Relaxed structures from a DFT study of interstitial H in Si (Fd-3m)

They can include metastable forms, forms that only their symmetry keeps from distorting, and reference structures, such as a clean host or a free molecule. Many lattices were held, and may come from another functional. Learned potentials proposed many of the starting structures, and made any amorphous part.

A supercell with the defect (1 H and 216 Si atoms, charge +1), relaxed in r2SCAN:
217
Lattice="16.3327 0 0 0 0 16.3327 0 -16.3327 0" pbc="T T T"
Si 11.568 -15.653 0.682
Si 0.683 -15.65 0.689
Si 6.136 -15.648 0.691
Si 3.41 -12.923 0.691
Si 8.85 -12.928 0.683
Si 14.291 -12.93 0.683
Si 0.685 -10.198 0.691
Si 6.127 -10.205 0.683
Si 11.569 -10.208 0.681
Si 3.405 -7.483 0.683
Si 8.847 -7.486 0.681
Si 14.29 -7.488 0.68
Si 0.68 -4.765 0.682
Si 6.125 -4.764 0.681
Si 11.567 -4.766 0.679
Si 3.403 -2.042 0.683
Si 8.845 -2.043 0.68
Si 14.288 -2.045 0.686
Si 4.769 -14.289 2.047
Si 10.21 -14.29 2.042
Si 15.652 -14.288 2.044
Si 2.044 -11.564 2.046
Si 7.488 -11.568 2.042
Si 12.929 -11.569 2.041
Si 4.765 -8.845 2.042
Si 10.208 -8.847 2.041
Si 15.651 -8.844 2.044
Si 2.043 -6.123 2.042
Si 7.486 -6.125 2.041
Si 12.928 -6.127 2.038
Si 4.764 -3.404 2.041
Si 10.205 -3.405 2.038
Si 15.652 -3.405 2.041
Si 2.044 -0.681 2.044
Si 7.489 -0.682 2.044
Si 12.928 -0.681 2.042
Si 3.405 -15.652 3.403
Si 8.844 -15.651 3.4
Si 14.289 -15.652 3.4
Si 0.681 -12.927 3.402
Si 6.128 -12.928 3.406
Si 11.569 -12.929 3.403
Si 3.405 -10.205 3.406
Si 8.847 -10.208 3.403
Si 14.29 -10.209 3.401
Si 0.682 -7.489 3.4
Si 6.125 -7.486 3.403
Si 11.568 -7.488 3.401
Si 3.404 -4.764 3.402
Si 8.845 -4.765 3.401
Si 14.289 -4.769 3.397
Si 0.681 -2.044 3.4
Si 6.124 -2.043 3.401
Si 11.564 -2.044 3.397
Si 2.045 -14.287 4.758
Si 7.487 -14.29 4.764
Si 12.93 -14.291 4.761
Si 4.766 -11.567 4.764
Si 10.208 -11.569 4.762
Si 15.653 -11.567 4.762
Si 2.043 -8.845 4.764
Si 7.486 -8.847 4.762
Si 12.928 -8.85 4.761
Si 4.763 -6.125 4.762
Si 10.205 -6.127 4.761
Si 15.648 -6.135 4.752
Si 2.042 -3.403 4.761
Si 7.483 -3.405 4.76
Si 12.923 -3.41 4.753
Si 4.765 -0.68 4.762
Si 10.197 -0.685 4.752
Si 15.65 -0.683 4.756
Si 0.68 -15.653 6.111
Si 6.126 -15.653 6.123
Si 11.548 -15.649 6.104
Si 3.403 -12.93 6.123
Si 8.847 -12.929 6.125
Si 14.289 -12.926 6.122
Si 0.68 -10.207 6.123
Si 6.125 -10.207 6.125
Si 11.567 -10.21 6.123
Si 3.404 -7.486 6.125
Si 8.845 -7.487 6.124
Si 14.289 -7.491 6.12
Si 0.684 -4.784 6.104
Si 6.123 -4.765 6.123
Si 11.565 -4.768 6.121
Si 3.405 -2.044 6.123
Si 8.841 -2.044 6.12
Si 14.284 -2.048 6.108
Si 15.636 -3.44 7.448
Si 12.893 -0.696 7.448
Si 4.766 -14.289 7.482
Si 10.206 -14.291 7.485
Si 15.661 -14.29 7.473
Si 2.044 -11.566 7.482
Si 7.487 -11.568 7.484
Si 12.93 -11.568 7.485
Si 4.765 -8.846 7.484
Si 10.206 -8.85 7.483
Si 15.652 -8.847 7.483
Si 2.042 -6.127 7.485
Si 7.483 -6.127 7.483
Si 12.924 -6.134 7.478
Si 4.765 -3.402 7.485
Si 10.198 -3.409 7.478
Si 2.041 -0.672 7.474
Si 7.486 -0.68 7.483
Si 3.414 -15.662 8.845
Si 8.844 -15.652 8.844
Si 14.229 -15.628 8.786
Si 0.67 -12.917 8.845
Si 6.128 -12.93 8.846
Si 11.566 -12.927 8.845
Si 3.403 -10.205 8.847
Si 8.846 -10.209 8.846
Si 14.288 -10.204 8.844
Si 0.681 -7.489 8.844
Si 6.124 -7.487 8.846
Si 11.565 -7.491 8.845
Si 3.405 -4.766 8.845
Si 8.841 -4.769 8.845
Si 14.285 -4.78 8.841
Si 0.704 -2.104 8.787
Si 6.129 -2.045 8.844
Si 11.552 -2.048 8.841
Si 15.417 -0.916 9.978
Si 7.489 -14.289 10.207
Si 12.918 -14.29 10.217
Si 2.106 -14.226 10.18
Si 10.207 -11.567 10.208
Si 15.653 -11.555 10.209
Si 4.785 -11.548 10.203
Si 2.044 -8.844 10.207
Si 7.489 -8.844 10.205
Si 12.928 -8.847 10.207
Si 4.765 -6.125 10.208
Si 10.197 -6.136 10.202
Si 15.65 -6.133 10.205
Si 2.042 -3.415 10.218
Si 7.486 -3.405 10.207
Si 12.892 -3.44 10.191
Si 4.777 -0.679 10.208
Si 10.2 -0.684 10.205
H 0.003 -0.004 10.893
Si 11.555 -15.654 11.568
Si 6.132 -15.65 11.571
Si 3.44 -12.892 11.587
Si 8.847 -12.928 11.569
Si 14.29 -12.919 11.559
Si 0.683 -10.2 11.572
Si 6.135 -10.198 11.574
Si 11.567 -10.207 11.568
Si 3.405 -7.486 11.569
Si 8.843 -7.489 11.571
Si 14.288 -7.489 11.57
Si 0.679 -4.778 11.569
Si 6.125 -4.765 11.569
Si 11.548 -4.785 11.574
Si 14.227 -2.107 11.597
Si 3.414 -2.042 11.56
Si 8.844 -2.045 11.57
Si 0.919 -15.415 11.802
Si 4.781 -14.285 12.936
Si 10.204 -14.288 12.932
Si 2.047 -11.552 12.936
Si 7.492 -11.564 12.931
Si 12.927 -11.567 12.931
Si 4.768 -8.841 12.931
Si 10.209 -8.846 12.93
Si 15.652 -8.844 12.932
Si 2.045 -6.129 12.933
Si 7.487 -6.124 12.93
Si 12.93 -6.127 12.93
Si 4.766 -3.405 12.932
Si 10.205 -3.403 12.93
Si 15.662 -3.416 12.933
Si 7.489 -0.681 12.932
Si 12.918 -0.672 12.931
Si 15.628 -14.23 12.991
Si 2.105 -0.705 12.994
Si 8.847 -15.652 14.293
Si 14.29 -15.662 14.304
Si 3.441 -15.635 14.329
Si 0.697 -12.894 14.329
Si 6.135 -12.923 14.299
Si 11.568 -12.93 14.291
Si 3.41 -10.198 14.299
Si 8.85 -10.206 14.294
Si 14.291 -10.206 14.291
Si 0.68 -7.486 14.294
Si 6.127 -7.483 14.294
Si 11.568 -7.487 14.293
Si 3.403 -4.765 14.292
Si 8.846 -4.765 14.293
Si 14.288 -4.767 14.296
Si 0.671 -2.043 14.304
Si 6.127 -2.042 14.291
Si 11.566 -2.044 14.295
Si 2.048 -14.285 15.669
Si 7.492 -14.289 15.656
Si 12.927 -14.289 15.653
Si 4.768 -11.565 15.655
Si 10.21 -11.567 15.653
Si 15.649 -11.549 15.672
Si 2.044 -8.841 15.656
Si 7.488 -8.845 15.653
Si 12.929 -8.847 15.652
Si 4.766 -6.123 15.653
Si 10.207 -6.125 15.651
Si 15.653 -6.126 15.654
Si 2.044 -3.406 15.654
Si 7.486 -3.404 15.652
Si 12.93 -3.403 15.653
Si 4.785 -0.684 15.673
Si 10.207 -0.68 15.653
Si 15.653 -0.679 15.666
